Relaxed crystal structures

Sr2(CN2)Br2 (C2/m), relaxed in r2SCAN:
{"group": "C2/m", "cell": {"a": 9.943, "b": 4.349, "c": 7.532, "beta": 97.22}, "sites": [["Sr", "4i", 0.3188, 0, 0.2139], ["C", "2a", 0, 0, 0], ["N", "4i", 0.114, 0, 0.9526], ["Br", "4i", 0.3706, 0, 0.6506]]}

SrBr2 (Fm-3m), relaxed in r2SCAN:
{"group": "Fm-3m", "cell": {"a": 7.404}, "sites": [["Sr", "4a", 0, 0, 0], ["Br", "8c", 0.25, 0.25, 0.25]]}

SrBr2 (Pnnm), relaxed in r2SCAN:
{"group": "Pnnm", "cell": {"a": 6.91, "b": 7.155, "c": 4.648}, "sites": [["Sr", "2a", 0, 0, 0], ["Br", "4g", 0.2614, 0.3449, 0]]}

SrBr2 (Pbcn), relaxed in r2SCAN:
{"group": "Pbcn", "cell": {"a": 7.048, "b": 8.422, "c": 7.69}, "sites": [["Sr", "4c", 0, 0.1597, 0.25], ["Br", "8d", 0.26, 0.3998, 0.4257]]}

SrBr2 (P21/c), relaxed in r2SCAN:
{"group": "P2_1/c", "cell": {"a": 7.32, "b": 7.687, "c": 7.424, "beta": 98.43}, "sites": [["Sr", "4e", 0.2816, 0.0469, 0.1985], ["Br", "4e", 0.0964, 0.3851, 0.2949], ["Br", "4e", 0.4353, 0.7653, 0.4915]]}

SrBr2 (Pnma), relaxed in r2SCAN:
{"group": "Pnma", "cell": {"a": 11.387, "b": 4.743, "c": 7.812}, "sites": [["Sr", "4c", 0.8325, 0.25, 0.1371], ["Br", "4c", 0.1096, 0.25, 0.1173], ["Br", "4c", 0.6259, 0.25, 0.8805]]}

SrBr2 (C2/m), relaxed in r2SCAN:
{"group": "C2/m", "cell": {"a": 18.007, "b": 4.705, "c": 7.807, "beta": 93.23}, "sites": [["Sr", "2a", 0, 0, 0], ["Sr", "4i", 0.3086, 0, 0.276], ["Br", "4i", 0.8292, 0, 1.0106], ["Br", "4i", 0.8364, 0, 0.5223], ["Br", "4i", 0.48, 0, 0.2458]]}

SrBr2 (P21/m), relaxed in r2SCAN:
{"group": "P2_1/m", "cell": {"a": 5.858, "b": 4.777, "c": 7.836, "beta": 107.95}, "sites": [["Sr", "2e", 0.3337, 0.25, 0.2243], ["Br", "2e", 0.2341, 0.75, 0.9418], ["Br", "2e", 0.229, 0.75, 0.4335]]}

SrBr2 (C2/m), relaxed in r2SCAN:
{"group": "C2/m", "cell": {"a": 23.288, "b": 4.714, "c": 5.962, "beta": 101.09}, "sites": [["Sr", "2a", 0, 0, 0], ["Sr", "4i", 0.3227, 0, 0.7958], ["Br", "4i", 0.7308, 0, 0.7445], ["Br", "4i", 0.889, 0, 0.6363], ["Br", "4i", 0.4351, 0, 0.1717]]}

SrBr2 (C2/m), relaxed in r2SCAN:
{"group": "C2/m", "cell": {"a": 23.212, "b": 4.777, "c": 5.997, "beta": 105.41}, "sites": [["Sr", "2a", 0, 0, 0], ["Sr", "4i", 0.3233, 0, 0.3141], ["Br", "4i", 0.7306, 0, 0.2407], ["Br", "4i", 0.8904, 0, 0.1872], ["Br", "4i", 0.4387, 0, 0.7117]]}

SrBr2 (I41/amd), relaxed in r2SCAN:
{"group": "I4_1/amd", "origin": 1, "cell": {"a": 6.027, "c": 14.12}, "sites": [["Sr", "4a", 0, 0, 0], ["Br", "8e", 0, 0, 0.2168]]}
